Relaxed point defects in Cs2SnP4Mg3 (P-3m1)

Each is one defect in a periodic cell, named by the atoms that it adds and removes. Nearby atoms may have rearranged, and its site needn't be the most stable one. Unless it was free, the lattice is the bulk crystal's, which may come from another functional.

One P vacancy (Cs12Mg18P23Sn6, charge +3), relaxed in r2SCAN:
59
Lattice="8.6221 0 -8.687 -4.3111 7.467 -8.687 4.3111 7.467 8.687" pbc="T T T"
Mg 2.14 6.166 -12.045
Mg 6.454 6.191 -12.033
Mg 4.29 9.864 -12.003
P 4.306 4.93 -11.321
P 2.156 8.678 -11.326
P 6.467 8.702 -11.324
Cs 6.52 3.723 -8.742
Cs -0.061 7.448 -8.688
Cs 4.238 7.469 -8.705
Cs 6.469 11.234 -8.698
P 8.672 2.42 -6.069
P 2.039 6.264 -6.061
P 4.21 10.021 -6.063
P -2.183 6.193 -6.02
P 6.459 13.665 -6.03
P 4.371 2.48 -5.95
P 8.654 9.928 -5.933
P -0.033 9.977 -5.903
Sn 4.286 12.499 -5.355
Mg 6.465 1.193 -5.296
Sn 9.16 4.674 -5.286
Mg 3.801 4.755 -5.256
Sn -0.06 4.973 -5.345
Mg -2.078 8.64 -5.304
Mg 2.086 8.744 -5.31
Mg 8.615 12.421 -5.319
Mg 6.401 9.269 -5.24
Mg 0.049 2.522 -3.367
Mg 2.174 13.713 -3.365
Sn 4.358 2.442 -3.335
Mg 2.067 6.297 -3.347
Mg 10.846 6.3 -3.316
Sn 8.676 9.942 -3.321
Sn -0.042 9.988 -3.325
Mg 4.185 10.001 -3.342
Mg 6.513 6.203 -3.182
P 8.673 4.952 -2.881
P -0.004 4.984 -2.761
P 4.333 4.997 -2.792
P 6.46 8.694 -2.776
P 4.293 12.45 -2.78
P 2.203 1.276 -2.675
P 0.008 12.462 -2.66
P 2.089 8.743 -2.63
P 10.808 8.742 -2.634
Cs 2.218 3.735 -0.074
Cs 6.402 11.179 -0.054
Cs 6.387 3.724 0.046
Cs 0.009 7.476 -0.047
Cs 4.322 7.523 -0.009
Cs 8.651 7.498 0.043
Cs 2.149 11.236 0.005
Cs 0.047 14.898 -0.008
P 2.228 6.239 2.612
P 6.479 6.262 2.628
P 4.325 9.975 2.654
Mg 6.492 8.735 3.347
Mg 4.402 4.962 3.374
Mg 2.191 8.761 3.392

One P vacancy (Cs12Mg18P23Sn6, charge +1), relaxed in r2SCAN:
59
Lattice="8.6221 0 -8.687 -4.3111 7.467 -8.687 4.3111 7.467 8.687" pbc="T T T"
Mg 4.315 9.852 -12.194
Mg 6.473 6.224 -12.05
Mg 2.152 6.227 -12.042
P 4.313 4.956 -11.334
P 2.166 8.772 -11.335
P 6.457 8.764 -11.337
Cs 6.498 3.748 -8.687
Cs 8.62 7.432 -8.689
Cs 0.001 7.458 -8.692
Cs 4.301 7.467 -8.692
Cs 2.082 11.158 -8.585
Cs 6.539 11.161 -8.587
P 8.623 2.517 -6.064
P 6.489 6.208 -6.065
P -2.144 6.216 -6.03
P 2.146 6.213 -6.03
P 4.311 9.968 -6.026
P 6.453 13.686 -6.023
P 4.303 2.484 -5.921
P 0.009 9.951 -5.918
P 8.622 9.968 -5.918
Mg 6.452 1.257 -5.35
Sn 0.003 4.978 -5.356
Mg 4.304 4.958 -5.363
Mg -2.134 8.711 -5.362
Mg 6.482 8.722 -5.351
Mg 2.149 8.706 -5.313
Sn 4.311 12.447 -5.34
Mg 8.631 12.443 -5.313
Sn 8.622 4.979 -5.143
Mg 6.371 6.272 -3.508
Mg 10.862 6.276 -3.504
Mg -0.009 2.492 -3.366
Mg 2.154 6.212 -3.364
Mg 4.311 9.958 -3.356
Mg 2.151 13.684 -3.357
Sn 4.309 2.492 -3.342
Sn -0.006 9.954 -3.341
Sn 8.622 9.95 -3.34
P -0.002 4.973 -2.778
P 4.308 12.447 -2.765
P 6.507 8.675 -2.65
P 2.175 1.257 -2.648
P 4.363 4.96 -2.647
P 2.136 8.718 -2.647
P 10.738 8.673 -2.648
P -0.057 12.429 -2.649
Cs 2.122 3.749 -0.001
Cs 4.312 7.475 -0.005
Cs 2.159 11.207 -0.005
Cs 6.456 11.201 -0.005
Cs 0.004 14.927 -0.007
Cs 8.617 7.545 0.099
P 2.124 6.206 2.623
P 6.472 6.217 2.662
P 4.307 9.966 2.655
Mg 4.31 4.96 3.338
Mg 2.143 8.728 3.326
Mg 6.465 8.722 3.373

One P vacancy (Cs12Mg18P23Sn6, charge -1), relaxed in r2SCAN:
59
Lattice="8.6221 0 -8.687 -4.3111 7.467 -8.687 4.3111 7.467 8.687" pbc="T T T"
Mg 2.144 6.22 -12.079
Mg 6.469 6.205 -12.06
Mg 4.321 10.001 -12.115
P 4.311 4.947 -11.343
P 2.152 8.729 -11.332
P 6.472 8.71 -11.329
Cs 6.508 3.748 -8.662
Cs 2.152 3.753 -8.682
Cs 8.619 7.419 -8.66
Cs -4.289 7.465 -8.693
Cs -0.015 7.468 -8.68
Cs 4.256 7.502 -8.747
Cs 6.437 11.211 -8.688
Cs 2.159 11.217 -8.649
P 8.644 2.416 -6.037
P -2.164 6.186 -6.027
P 2.148 6.229 -6.03
P 4.319 9.917 -6.038
P 6.511 13.71 -6.036
P 4.36 2.587 -5.901
P 0.008 9.94 -5.894
P 8.569 9.861 -5.897
Sn 8.498 5.056 -5.516
Sn 0 4.99 -5.367
Sn 4.311 12.463 -5.425
Mg 6.503 1.254 -5.341
Mg 4.304 5.101 -5.274
Mg -2.161 8.681 -5.327
Mg 2.168 8.704 -5.318
Mg 6.366 8.65 -5.272
Mg 8.607 12.394 -5.334
Mg 0.007 2.511 -3.365
Mg 2.135 6.228 -3.352
Mg 10.749 6.185 -3.423
Mg 4.3 9.982 -3.377
Mg 2.161 13.688 -3.389
Sn 4.332 2.51 -3.322
Mg 6.488 6.205 -3.278
Sn 8.626 9.924 -3.317
Sn -0.006 9.95 -3.319
P 0.001 4.982 -2.759
P 8.608 4.986 -2.808
P 4.31 12.452 -2.798
P 2.187 1.27 -2.66
P 4.317 4.986 -2.621
P 2.152 8.717 -2.634
P 6.475 8.707 -2.639
P 10.782 8.71 -2.643
P -0.004 12.428 -2.645
Cs 4.311 7.485 0.037
Cs 8.648 7.453 0.019
Cs 2.151 11.199 -0.005
Cs 2.147 3.738 0.064
P 2.237 6.233 2.652
P 6.421 6.272 2.656
P 4.317 9.992 2.663
Mg 4.32 4.98 3.362
Mg 2.173 8.691 3.352
Mg 6.492 8.759 3.355

One P vacancy (Cs12Mg18P23Sn6, charge +2, atomic moments summing to 0.4 μB), relaxed in r2SCAN:
59
Lattice="8.6221 0 -8.687 -4.3111 7.467 -8.687 4.3111 7.467 8.687" pbc="T T T"
Mg 4.316 9.746 -12.172
Mg 2.148 6.213 -12.041
Mg 6.471 6.21 -12.049
P 4.309 4.958 -11.331
P 2.155 8.757 -11.33
P 6.47 8.751 -11.33
Cs 6.469 3.736 -8.723
Cs 0.004 7.442 -8.689
Cs 4.291 7.46 -8.688
Cs 2.08 11.144 -8.571
Cs 6.546 11.166 -8.571
P 8.625 2.517 -6.025
P -2.145 6.218 -6.028
P 2.144 6.213 -6.027
P 6.488 6.208 -6.027
P 4.312 9.966 -6.027
P 6.454 13.687 -6.025
P 4.296 2.479 -5.924
P 0.017 9.947 -5.919
P 8.623 9.978 -5.92
Mg 4.27 4.934 -5.358
Sn 0.001 4.978 -5.352
Sn 8.621 4.979 -5.364
Mg -2.096 8.695 -5.356
Mg 6.416 1.239 -5.345
Mg 2.157 8.703 -5.314
Mg 6.486 8.762 -5.344
Sn 4.312 12.447 -5.339
Mg 8.63 12.452 -5.314
Mg 6.283 6.325 -3.486
Mg 10.952 6.328 -3.481
Mg 0.002 2.498 -3.365
Mg 2.145 6.218 -3.363
Mg 4.301 9.965 -3.355
Mg 2.164 13.69 -3.356
Sn 4.303 2.483 -3.347
Sn 0.004 9.951 -3.344
Sn 8.62 9.964 -3.344
P -0.002 4.975 -2.771
P 4.307 12.445 -2.767
P 2.175 1.257 -2.648
P 4.349 4.952 -2.643
P 2.138 8.72 -2.646
P 6.504 8.692 -2.645
P 10.739 8.692 -2.641
P -0.04 12.423 -2.641
Cs 2.149 3.735 -0.037
Cs 0.002 7.463 -0.037
Cs 4.313 7.485 -0.002
Cs 2.172 11.217 -0.002
Cs 6.44 11.207 -0.004
Cs 0.012 14.922 -0.001
Cs 8.606 7.551 0.113
P 2.126 6.209 2.666
P 6.47 6.216 2.662
P 4.307 9.966 2.658
Mg 4.342 4.938 3.346
Mg 2.138 8.77 3.332
Mg 6.458 8.717 3.371

One Mg vacancy (Cs12Mg17P24Sn6, charge -2), relaxed in r2SCAN:
59
Lattice="8.6221 0 -8.687 -4.3111 7.467 -8.687 4.3111 7.467 8.687" pbc="T T T"
Mg 2.141 6.242 -12.053
Mg 6.482 6.226 -12.06
Mg 4.329 9.994 -12.049
P 4.325 5.032 -11.353
P 2.119 8.723 -11.336
P 6.5 8.703 -11.348
Cs 6.432 3.663 -8.69
Cs 2.21 3.756 -8.67
Cs 0.015 7.489 -8.688
Cs 4.299 7.499 -8.692
Cs 6.45 11.174 -8.691
P 6.478 6.216 -6.31
P -2.143 6.226 -6.053
P 8.592 2.527 -6.015
P 2.176 6.211 -6.019
P 4.339 9.95 -6.029
P 6.441 13.695 -6.043
P 4.296 2.524 -5.889
P 0.006 9.957 -5.917
P 8.6 9.953 -5.912
Sn 0.021 4.984 -5.369
Sn 4.311 12.428 -5.367
Mg 6.433 1.281 -5.31
Mg -2.169 8.745 -5.329
Mg 2.169 8.72 -5.326
Mg 8.617 12.433 -5.331
Mg 4.49 5.044 -5.199
Sn 8.473 5.063 -5.244
Mg 6.506 8.535 -5.219
Mg -0.027 2.483 -3.371
Mg 2.161 6.16 -3.351
Mg 10.75 6.169 -3.365
Mg 4.38 9.982 -3.358
Mg 2.156 13.669 -3.371
Sn 4.239 2.508 -3.303
Sn 0.017 9.945 -3.332
Sn 8.577 9.998 -3.321
P -0.024 4.963 -2.79
P 4.308 12.465 -2.776
P 8.663 4.947 -2.725
P 2.175 8.711 -2.668
P 10.753 8.72 -2.668
P 2.111 1.203 -2.647
P 4.263 4.909 -2.605
P 6.515 8.775 -2.626
P 0.021 12.418 -2.646
Cs 6.494 3.801 -0.111
Cs 4.387 7.418 -0.099
Cs 8.565 7.41 -0.117
Cs 2.094 3.743 0.023
Cs 0.067 7.487 -0.005
Cs 12.892 7.476 0.006
Cs 2.168 11.181 0.001
P 6.47 6.21 2.647
P 4.308 9.962 2.64
P 2.106 6.21 2.668
Mg 4.283 4.974 3.354
Mg 2.119 8.704 3.365
Mg 6.482 8.715 3.358

One Mg vacancy (Cs12Mg17P24Sn6, charge -1, atomic moments summing to 0.5 μB), relaxed in r2SCAN:
59
Lattice="8.6221 0 -8.687 -4.3111 7.467 -8.687 4.3111 7.467 8.687" pbc="T T T"
Mg 2.139 6.222 -12.052
Mg 6.486 6.236 -12.057
Mg 4.268 9.928 -12.075
P 4.328 5.034 -11.351
P 6.48 8.739 -11.351
P 2.108 8.699 -11.332
Cs 6.431 3.673 -8.71
Cs 2.205 3.759 -8.671
Cs 0.017 7.472 -8.686
Cs 4.299 7.487 -8.69
Cs 6.482 11.145 -8.615
P 6.475 6.212 -6.291
P 8.593 2.511 -6.018
P -2.134 6.226 -6.046
P 2.185 6.215 -6.011
P 4.34 9.945 -6.015
P 6.44 13.68 -6.04
P 4.298 2.509 -5.897
P 0.008 9.962 -5.918
P 8.594 9.959 -5.907
Sn 0.029 4.989 -5.365
Sn 8.496 5.038 -5.361
Sn 4.305 12.424 -5.356
Mg 6.422 1.253 -5.324
Mg -2.156 8.741 -5.333
Mg 2.169 8.723 -5.317
Mg 8.627 12.439 -5.327
Mg 4.473 5.02 -5.225
Mg 6.51 8.539 -5.215
Mg -0.012 2.494 -3.373
Mg 2.185 6.184 -3.361
Mg 10.748 6.277 -3.393
Mg 4.379 9.971 -3.352
Mg 2.14 13.669 -3.372
Sn 4.258 2.482 -3.314
Sn 0.014 9.954 -3.337
Sn 8.577 10.009 -3.319
P 8.634 4.938 -2.8
P -0.003 4.978 -2.787
P 4.295 12.46 -2.772
P 2.167 8.722 -2.658
P 10.756 8.75 -2.661
P 2.121 1.211 -2.645
P 4.329 4.895 -2.614
P 6.534 8.75 -2.622
P -0.047 12.433 -2.648
Cs 4.382 7.428 -0.09
Cs 2.108 3.741 0.004
Cs 6.475 3.733 -0.013
Cs 8.586 7.443 -0.044
Cs 0.056 7.5 -0.02
Cs 12.903 7.479 0.005
Cs 2.164 11.193 0.005
P 4.31 9.967 2.641
P 2.105 6.224 2.671
P 6.463 6.208 2.653
Mg 4.275 4.976 3.354
Mg 2.118 8.743 3.359
Mg 6.476 8.716 3.357

One Sn vacancy (Cs12Mg18P24Sn5, charge -4), relaxed in r2SCAN:
59
Lattice="8.6221 0 -8.687 -4.3111 7.467 -8.687 4.3111 7.467 8.687" pbc="T T T"
Mg 4.298 10.27 -12.29
Mg 2.138 6.245 -12.042
Mg 6.489 6.245 -12.043
P 6.467 8.742 -11.375
P 2.13 8.757 -11.367
P 4.321 4.995 -11.33
Cs 2.223 3.736 -8.683
Cs -0.033 7.524 -8.682
Cs 4.294 7.581 -8.729
Cs 6.499 11.142 -8.712
Cs 6.539 3.779 -8.488
Cs 8.625 7.37 -8.478
P 8.607 2.246 -6.125
P 6.26 6.351 -6.127
P -2.138 6.187 -6.046
P 2.104 6.237 -6.046
P 4.298 9.995 -6.011
P 6.444 13.642 -6.009
P 4.3 2.498 -5.902
P 0.004 9.948 -5.903
P 8.644 9.964 -5.902
Sn 0 4.984 -5.371
Mg 4.309 5.055 -5.353
Mg -2.22 8.683 -5.352
Sn 4.316 12.441 -5.352
Mg 6.504 1.214 -5.347
Mg 2.155 8.722 -5.313
Mg 6.432 8.689 -5.346
Mg 8.626 12.439 -5.312
Mg 6.741 6.065 -3.605
Mg 10.508 6.06 -3.606
Mg -0.025 2.504 -3.356
Mg 2.158 6.194 -3.355
Mg 4.346 9.955 -3.357
Mg 2.147 13.658 -3.357
Sn 4.294 2.507 -3.329
Sn -0.007 9.939 -3.331
Sn 8.649 9.957 -3.33
P -0.002 4.981 -2.771
P 4.335 4.967 -2.685
P 6.524 8.709 -2.679
P 10.763 8.7 -2.684
P -0.022 12.405 -2.676
P 4.314 12.44 -2.723
P 2.139 1.242 -2.642
P 2.169 8.696 -2.643
P 8.623 4.977 -2.366
Cs 6.404 3.743 -0.022
Cs 4.421 7.431 -0.04
Cs 12.852 7.398 -0.043
Cs 8.666 7.516 -0.024
Cs 2.128 11.143 0.005
Cs 2.066 3.783 0.208
P 2.375 6.336 2.561
P 4.347 9.999 2.642
P 6.522 6.223 2.678
Mg 4.32 5.033 3.341
Mg 2.231 8.674 3.335
Mg 6.478 8.714 3.376

One Sn vacancy (Cs12Mg18P24Sn5, charge -3, atomic moments summing to 0.5 μB), relaxed in r2SCAN:
59
Lattice="8.6221 0 -8.687 -4.3111 7.467 -8.687 4.3111 7.467 8.687" pbc="T T T"
Mg 4.326 10.24 -12.268
Mg 2.137 6.248 -12.043
Mg 6.49 6.233 -12.042
P 6.471 8.734 -11.37
P 2.141 8.76 -11.366
P 4.319 4.994 -11.329
Cs 2.213 3.734 -8.687
Cs -0.015 7.512 -8.684
Cs 4.284 7.583 -8.736
Cs 6.489 11.151 -8.701
Cs 8.544 14.857 -8.731
Cs 8.601 7.412 -8.563
Cs 6.546 3.783 -8.499
P 8.637 2.256 -6.117
P 6.28 6.365 -6.118
P -2.132 6.177 -6.042
P 2.119 6.212 -6.043
P 4.293 10.005 -6.01
P 6.433 13.668 -6.013
P 4.304 2.5 -5.908
P 0.011 9.93 -5.909
P 8.626 9.976 -5.906
Sn 0 4.963 -5.362
Mg 6.494 1.235 -5.337
Mg 4.319 5.036 -5.343
Mg -2.189 8.665 -5.348
Mg 2.163 8.709 -5.314
Mg 6.429 8.716 -5.345
Sn 4.299 12.453 -5.346
Mg 8.618 12.45 -5.313
Mg 6.727 6.098 -3.586
Mg 10.542 6.078 -3.543
Mg -0.021 2.493 -3.352
Mg 2.16 6.192 -3.358
Mg 4.339 9.962 -3.356
Mg 2.144 13.669 -3.353
Sn 4.308 2.512 -3.329
Sn -0.005 9.925 -3.331
Sn 8.633 9.966 -3.327
P 0.002 4.97 -2.767
P 4.341 4.974 -2.68
P 6.515 8.711 -2.679
P 10.757 8.701 -2.68
P -0.022 12.401 -2.68
P 4.307 12.448 -2.732
P 2.152 1.25 -2.643
P 2.168 8.695 -2.643
P 8.617 4.974 -2.387
Cs 4.424 7.437 -0.062
Cs 6.418 3.739 -0.019
Cs 8.653 7.517 -0.017
Cs 2.128 11.16 -0.002
Cs 2.101 3.746 0.122
P 2.339 6.317 2.589
P 4.337 9.969 2.643
P 6.492 6.234 2.676
Mg 4.322 4.974 3.356
Mg 2.175 8.707 3.354
Mg 6.484 8.721 3.379

One interstitial P atom (Cs12Mg18P25Sn6, charge +1), loosely relaxed in r2SCAN:
61
Lattice="8.6221 0 -8.687 -4.3111 7.467 -8.687 4.3111 7.467 8.687" pbc="T T T"
Mg 2.23 6.291 -12.18
Mg 6.449 6.178 -12.094
Mg 4.344 9.962 -12.049
P 4.27 4.93 -11.431
P 2.142 8.722 -11.343
P 6.464 8.681 -11.346
Cs 4.319 7.304 -8.767
Cs 6.47 3.679 -8.728
Cs 8.563 7.387 -8.703
Cs 0.003 7.462 -8.698
Cs 6.399 11.218 -8.663
Cs 2.259 11.156 -8.613
P 6.664 14.074 -6.173
P 8.706 2.537 -6.056
P 2.089 6.114 -6.051
P -2.179 6.201 -6.076
P 6.52 6.073 -6.044
P 4.231 9.371 -6.026
P 8.594 9.905 -5.999
P 4.291 2.481 -5.949
P -0.022 9.938 -5.941
Sn 4.318 13.346 -5.712
Sn -0.06 4.937 -5.385
Sn 8.686 4.947 -5.366
Mg 6.542 8.492 -5.351
Mg 8.584 12.401 -5.412
Mg 6.532 1.488 -5.347
Mg 4.304 4.938 -5.33
Mg 1.953 8.526 -5.302
Mg -2.157 8.682 -5.343
P 5.207 11.112 -5.263
Mg 2.117 13.641 -3.529
Mg -0.033 2.466 -3.416
Sn 4.3 2.453 -3.361
Mg 2.108 6.106 -3.37
Mg 6.486 6.101 -3.375
Mg 10.776 6.224 -3.399
Mg 4.219 9.608 -3.379
Sn -0.056 9.941 -3.351
Sn 8.58 9.934 -3.421
P 4.396 12.289 -3.296
P -0.048 4.919 -2.798
P 8.665 4.957 -2.772
P 2.174 1.181 -2.732
P 4.3 4.918 -2.656
P 6.477 8.64 -2.689
P 10.742 8.719 -2.731
P 0.018 12.417 -2.705
P 2.03 8.632 -2.64
Cs 8.645 7.557 -0.23
Cs 0.071 0.068 -0.108
Cs 4.206 7.462 -0.083
Cs 2.154 3.706 -0.037
Cs 2.095 11.17 -0.02
Cs 6.45 11.155 -0.042
P 6.287 6.422 2.48
P 2.154 6.221 2.615
P 4.247 9.974 2.583
Mg 4.247 4.931 3.319
Mg 2.129 8.703 3.302
Mg 6.405 8.835 3.298

One interstitial P atom (Cs12Mg18P25Sn6, charge +3), relaxed in r2SCAN:
61
Lattice="8.6221 0 -8.687 -4.3111 7.467 -8.687 4.3111 7.467 8.687" pbc="T T T"
Mg 2.113 6.294 -12.06
Mg 6.507 6.29 -12.086
Mg 4.315 9.862 -12.138
P 4.314 5.202 -11.296
P 2.145 8.794 -11.335
P 6.48 8.78 -11.342
Cs 6.401 3.723 -8.669
Cs 0.026 7.445 -8.699
Cs 4.285 7.517 -8.659
Cs 6.482 11.224 -8.663
Cs 2.155 11.164 -8.636
P -2.122 6.259 -6.063
P 8.62 2.494 -6.026
P 2.081 6.154 -6.039
P 6.429 6.181 -6.011
P 4.363 9.896 -5.989
P 6.439 13.729 -6.023
P 4.261 2.458 -5.91
P 0.047 9.919 -5.927
P 8.62 10.105 -5.933
Sn 8.626 4.963 -5.47
Sn -0.055 4.922 -5.374
Mg 4.18 4.899 -5.36
Mg -2.101 8.74 -5.358
Mg 6.572 8.693 -5.364
Mg 8.631 12.625 -5.42
Mg 6.42 1.287 -5.329
Mg 2.146 8.633 -5.339
Sn 4.368 12.391 -5.346
Mg 6.213 6.019 -3.465
Mg 11.035 6.051 -3.473
P 8.616 7.478 -3.465
Mg 0.112 2.457 -3.435
Mg 2.052 6.146 -3.37
Sn 0.04 9.919 -3.353
Mg 4.194 9.921 -3.424
Sn 8.612 10.377 -3.429
Mg 2.246 13.61 -3.355
Sn 4.265 2.455 -3.337
P -0.095 4.878 -2.781
P 8.626 5.306 -2.796
P 4.397 12.347 -2.765
P 2.168 1.165 -2.647
P 4.187 4.904 -2.623
P 2.143 8.626 -2.645
P 6.826 8.615 -2.623
P 10.404 8.607 -2.626
P 0.111 12.368 -2.629
Cs -0.024 7.431 -0.051
Cs 2.144 3.667 -0.007
Cs 4.327 7.408 0.012
Cs 2.209 11.176 -0.007
Cs 6.45 11.169 0.038
Cs 8.605 7.469 0.222
P 2.184 6.18 2.661
P 6.53 6.152 2.672
P 4.259 9.881 2.688
Mg 4.43 4.889 3.323
Mg 2.044 8.694 3.308
Mg 6.468 8.633 3.363
Cs 4.311 7.461 8.679

One interstitial P atom (Cs12Mg18P25Sn6, charge -1), loosely relaxed in r2SCAN:
61
Lattice="8.6221 0 -8.687 -4.3111 7.467 -8.687 4.3111 7.467 8.687" pbc="T T T"
Mg 2.111 6.088 -12.121
Mg 4.316 9.906 -12.078
Mg 6.417 6.196 -12.02
P 2.191 8.567 -11.417
P 4.289 4.884 -11.336
P 6.454 8.669 -11.303
Cs 2.239 10.74 -8.858
Cs 6.488 3.684 -8.675
Cs 4.33 7.338 -8.672
Cs -0.018 7.394 -8.663
Cs 6.439 11.159 -8.713
P 6.506 13.583 -6.079
P 8.614 2.431 -6.048
P -2.217 6.231 -6.015
P 2.14 6.184 -6.006
P 6.465 6.175 -6.027
P 4.404 9.769 -6.04
P 4.421 2.501 -5.894
P -0.015 9.821 -5.865
P 8.71 9.87 -5.904
Sn 4.359 12.248 -5.464
Mg 6.501 1.13 -5.354
Sn 8.591 4.916 -5.368
Mg 4.33 4.963 -5.294
Sn -0.067 5.066 -5.314
Mg 6.558 8.639 -5.322
Mg -2.179 8.674 -5.299
Mg 2.175 8.662 -5.306
Mg 8.639 12.354 -5.337
Mg 2.18 1.732 -5.192
Mg 10.789 6.118 -3.365
Mg 4.33 9.911 -3.384
Mg 2.079 13.818 -3.379
Sn 4.413 2.466 -3.292
Mg -0.019 2.554 -3.299
Mg 2.151 6.165 -3.335
Mg 6.507 6.183 -3.34
Sn 0.009 9.861 -3.294
Sn 8.678 9.881 -3.329
P 4.215 12.435 -2.895
P 8.617 4.905 -2.773
P -0.033 5.02 -2.711
P 4.358 4.94 -2.637
P 10.818 8.646 -2.637
P 2.18 8.655 -2.628
P 6.518 8.69 -2.647
P 0.019 12.333 -2.639
P 2.233 1.375 -2.53
Cs 4.355 7.403 -0.062
Cs 0.032 7.438 0.039
Cs 2.166 11.16 0.006
Cs 6.419 11.164 -0.01
Cs 0.018 14.888 -0.014
Cs 2.228 3.762 0.08
Cs 8.587 7.478 0.072
P 6.554 5.473 2.055
P 2.126 6.109 2.691
P 4.299 10.123 2.704
P 5.496 7.055 3.035
Mg 4.291 4.845 3.378
Mg 2.268 8.62 3.373

One interstitial P atom (Cs12Mg18P25Sn6, charge -3), relaxed in r2SCAN:
61
Lattice="8.6221 0 -8.687 -4.3111 7.467 -8.687 4.3111 7.467 8.687" pbc="T T T"
P 4.394 7.516 -13.973
Mg 2.192 6.241 -12.107
Mg 6.435 6.267 -12.116
Mg 4.333 9.905 -12.117
P 4.317 4.915 -11.322
P 2.103 8.745 -11.328
P 6.579 8.777 -11.313
Cs -0.005 7.406 -8.653
Cs 4.312 7.474 -8.708
Cs 6.497 3.748 -8.647
Cs 6.452 11.241 -8.639
P 4.292 9.862 -6.061
P 8.638 2.33 -6.028
P 2.26 6.222 -6.04
P -2.285 6.317 -6.028
P 6.355 6.313 -6.038
P 6.613 13.772 -6.013
P 4.261 2.507 -5.887
P 8.619 9.904 -5.882
P 0.079 10.003 -5.905
Sn 0.007 4.925 -5.557
Sn 8.579 5.007 -5.556
Sn 4.292 12.429 -5.553
Mg 6.374 1.297 -5.282
Mg 4.321 5.003 -5.316
Mg 2.199 8.659 -5.336
Mg 6.421 8.713 -5.319
Mg -2.012 8.796 -5.273
Mg 8.625 12.338 -5.277
Mg -0.011 2.506 -3.405
Mg 2.112 6.189 -3.424
Mg 6.477 6.204 -3.414
Mg 10.728 6.198 -3.411
Mg 4.314 9.991 -3.42
Mg 2.193 13.668 -3.415
Sn 4.258 2.511 -3.279
Sn 8.615 9.899 -3.273
Sn 0.088 10.003 -3.293
P 8.603 4.943 -2.868
P -0.036 4.98 -2.868
P 4.338 12.455 -2.866
P 2.141 1.243 -2.632
P 4.285 4.982 -2.632
P 2.189 8.713 -2.638
P 6.456 8.693 -2.634
P 10.765 8.688 -2.624
P 0.023 12.464 -2.632
Cs 2.1 3.762 0.041
Cs 6.511 3.765 -0.015
Cs 0.008 7.413 0.016
Cs 4.302 7.455 0.01
Cs 6.419 11.206 0.015
Cs 8.624 7.42 0.055
Cs 2.194 11.212 0.063
P 6.379 6.248 2.635
P 2.207 6.31 2.664
P 4.334 9.811 2.661
Mg 4.289 5.041 3.361
Mg 2.184 8.705 3.385
Mg 6.446 8.666 3.374
Cs 4.311 7.467 8.666

One interstitial P atom (Cs12Mg18P25Sn6, charge +2, atomic moments summing to 0.4 μB), loosely relaxed in r2SCAN:
61
Lattice="8.6221 0 -8.687 -4.3111 7.467 -8.687 4.3111 7.467 8.687" pbc="T T T"
Mg 2.11 6.298 -12.063
Mg 6.506 6.298 -12.084
Mg 4.316 9.903 -12.135
P 6.487 8.792 -11.353
P 4.31 5.213 -11.315
P 2.14 8.798 -11.347
Cs 6.404 3.715 -8.698
Cs 0.02 7.448 -8.707
Cs 4.294 7.525 -8.667
Cs 2.159 11.177 -8.654
Cs 6.497 11.228 -8.656
P 2.092 6.164 -6.053
P -2.125 6.255 -6.062
P 8.619 2.492 -6.037
P 6.431 6.176 -6.043
P 4.378 9.903 -5.999
P 6.437 13.723 -6.026
P 4.258 2.454 -5.923
P 0.053 9.915 -5.94
P 8.626 10.097 -5.902
Sn 8.617 4.971 -5.458
Sn -0.045 4.927 -5.377
Mg 4.197 4.9 -5.373
Mg -2.104 8.742 -5.362
Sn 4.357 12.393 -5.351
Mg 8.628 12.602 -5.385
Mg 6.423 1.285 -5.339
Mg 2.174 8.65 -5.342
Mg 6.596 8.672 -5.332
Mg 6.216 6.065 -3.464
Mg 11.017 6.064 -3.467
Mg 0.029 2.45 -3.415
Sn 4.251 2.454 -3.35
Mg 2.065 6.156 -3.382
Sn 0.056 9.919 -3.362
Mg 4.282 9.912 -3.405
Sn 8.616 10.324 -3.367
Mg 2.232 13.622 -3.369
P 8.62 7.439 -3.278
P -0.081 4.905 -2.788
P 8.616 5.233 -2.784
P 4.379 12.368 -2.772
P 2.148 1.176 -2.66
P 2.169 8.638 -2.656
P 4.19 4.897 -2.645
P 6.692 8.588 -2.609
P 10.542 8.587 -2.612
P 0.107 12.363 -2.644
Cs 2.135 3.668 -0.027
Cs 4.321 7.406 0.002
Cs -0.015 7.454 -0.045
Cs 2.201 11.176 -0.007
Cs 6.45 11.168 0.012
Cs -0.002 14.911 -0.014
Cs 8.609 7.477 0.204
P 2.176 6.168 2.641
P 6.517 6.161 2.661
P 4.247 9.891 2.68
Mg 4.411 4.891 3.312
Mg 2.03 8.67 3.348
Mg 6.445 8.653 3.354
